Relaxed surfaces of BaNbO3 (Pm-3m)

Miller indices refer to the conventional cell with roughly a = 4.1 Å. A slab's termination, or an adsorbate's site, needn't be the most stable one. Unless it was free, the lattice is the bulk crystal's, which may come from another functional.

A (100) slab (3 Ba, 3 Nb and 9 O atoms), relaxed in r2SCAN with the first 8 atoms held:
15
Lattice="4.1002 0 0 0 4.1002 0 0 0 26.0506" pbc="T T F"
O 2.05 0 6.686
O 0 2.05 6.686
Nb 2.05 2.05 6.762
Ba 0 0 8.633
O 2.05 2.05 8.692
O 2.05 0 10.75
O 0 2.05 10.75
Nb 2.05 2.05 10.75
Ba 0 0 12.761
O 2.05 2.05 12.82
O 2.05 0 14.863
O 0 2.05 14.863
Nb 2.05 2.05 14.868
Ba 0 0 16.808
O 2.05 2.05 16.829

A (100) slab (3 Ba, 3 Nb and 9 O atoms), relaxed in r2SCAN with the first 7 atoms held:
15
Lattice="4.1002 0 0 0 4.1002 0 0 0 26.0506" pbc="T T F"
Ba 0 0 6.736
O 2.05 2.05 6.723
O 2.05 0 8.692
O 0 2.05 8.692
Nb 2.05 2.05 8.685
Ba 0 0 10.75
O 2.05 2.05 10.75
O 2.05 0 12.799
O 0 2.05 12.799
Nb 2.05 2.05 12.802
Ba 0 0 14.923
O 2.05 2.05 14.861
Nb 2.05 2.05 16.79
O 2.05 0 16.864
O 0 2.05 16.864

A (100) slab with H added as an adsorbate (12 Ba, 1 H, 12 Nb and 36 O atoms), relaxed in r2SCAN with the first 32 atoms held:
61
Lattice="8.2005 0 0 0 8.2005 0 0 0 26.0506" pbc="T T F"
O 2.05 0 6.686
O 6.15 0 6.686
O 0 2.05 6.686
O 4.1 2.05 6.686
O 2.05 4.1 6.686
O 6.15 4.1 6.686
O 0 6.15 6.686
O 4.1 6.15 6.686
Nb 2.05 2.05 6.762
Nb 6.15 2.05 6.762
Nb 2.05 6.15 6.762
Nb 6.15 6.15 6.762
Ba 0 0 8.633
Ba 4.1 0 8.633
Ba 0 4.1 8.633
Ba 4.1 4.1 8.633
O 2.05 2.05 8.692
O 6.15 2.05 8.692
O 2.05 6.15 8.692
O 6.15 6.15 8.692
O 2.05 0 10.75
O 6.15 0 10.75
O 0 2.05 10.75
Nb 2.05 2.05 10.75
O 4.1 2.05 10.75
Nb 6.15 2.05 10.75
O 2.05 4.1 10.75
O 6.15 4.1 10.75
O 0 6.15 10.75
Nb 2.05 6.15 10.75
O 4.1 6.15 10.75
Nb 6.15 6.15 10.75
Ba 0 0.011 12.784
Ba 4.1 0.017 12.772
O 2.05 2.05 12.826
O 6.151 2.05 12.826
Ba 0 4.09 12.784
Ba 4.1 4.083 12.772
O 2.015 6.15 12.806
O 6.186 6.15 12.806
O 4.1 6.15 14.727
O 0 2.05 14.847
O 2.048 0.003 14.86
O 6.152 0.003 14.86
Nb 2.024 2.05 14.904
O 4.1 2.05 14.878
Nb 6.177 2.05 14.904
O 2.048 4.097 14.86
O 6.152 4.097 14.86
O 0 6.15 14.934
Nb 2.059 6.15 14.852
Nb 6.142 6.15 14.852
O 2.051 2.05 16.847
O 6.149 2.05 16.847
Ba 4.1 4.115 16.785
O 2.232 6.15 16.774
O 5.968 6.15 16.774
Ba 4.1 8.186 16.785
Ba 0 4.225 16.975
Ba 0 8.076 16.975
H 0 6.15 18.758

A (100) slab with H added as an adsorbate (12 Ba, 1 H, 12 Nb and 36 O atoms), relaxed in r2SCAN with the first 28 atoms held:
61
Lattice="8.2005 0 0 0 8.2005 0 0 0 26.0506" pbc="T T F"
Ba 0 0 6.736
Ba 4.1 0 6.736
O 2.05 2.05 6.723
O 6.15 2.05 6.723
Ba 0 4.1 6.736
Ba 4.1 4.1 6.736
O 2.05 6.15 6.723
O 6.15 6.15 6.723
O 2.05 0 8.692
O 6.15 0 8.692
O 0 2.05 8.692
Nb 2.05 2.05 8.685
O 4.1 2.05 8.692
Nb 6.15 2.05 8.685
O 2.05 4.1 8.692
O 6.15 4.1 8.692
O 0 6.15 8.692
Nb 2.05 6.15 8.685
O 4.1 6.15 8.692
Nb 6.15 6.15 8.685
Ba 0 0 10.75
Ba 4.1 0 10.75
O 2.05 2.05 10.75
O 6.15 2.05 10.75
Ba 0 4.1 10.75
Ba 4.1 4.1 10.75
O 2.05 6.15 10.75
O 6.15 6.15 10.75
O 2.05 0.002 12.794
O 6.15 0.001 12.798
O 0.002 2.05 12.794
Nb 2.05 2.05 12.83
O 4.098 2.05 12.794
Nb 6.15 2.05 12.799
O 2.05 4.098 12.794
O 6.15 4.099 12.798
O 0.001 6.15 12.798
Nb 2.05 6.15 12.799
O 4.099 6.15 12.798
Nb 6.15 6.15 12.809
O 2.05 2.05 14.825
Ba 0.033 0.033 14.946
Ba 4.067 0.033 14.945
O 6.15 2.05 14.861
Ba 0.033 4.067 14.946
Ba 4.067 4.067 14.945
O 2.05 6.15 14.861
O 6.15 6.15 14.854
O 6.151 -0.001 16.838
Nb 6.151 2.05 16.786
O 6.151 4.101 16.838
O 0 6.15 16.838
Nb 2.05 6.15 16.786
O 4.101 6.15 16.838
Nb 6.15 6.15 16.77
O 4.108 2.05 16.879
O 8.193 2.05 16.879
O 2.05 4.108 16.879
O 2.05 8.193 16.879
Nb 2.05 2.05 17.016
H 2.05 2.05 18.818
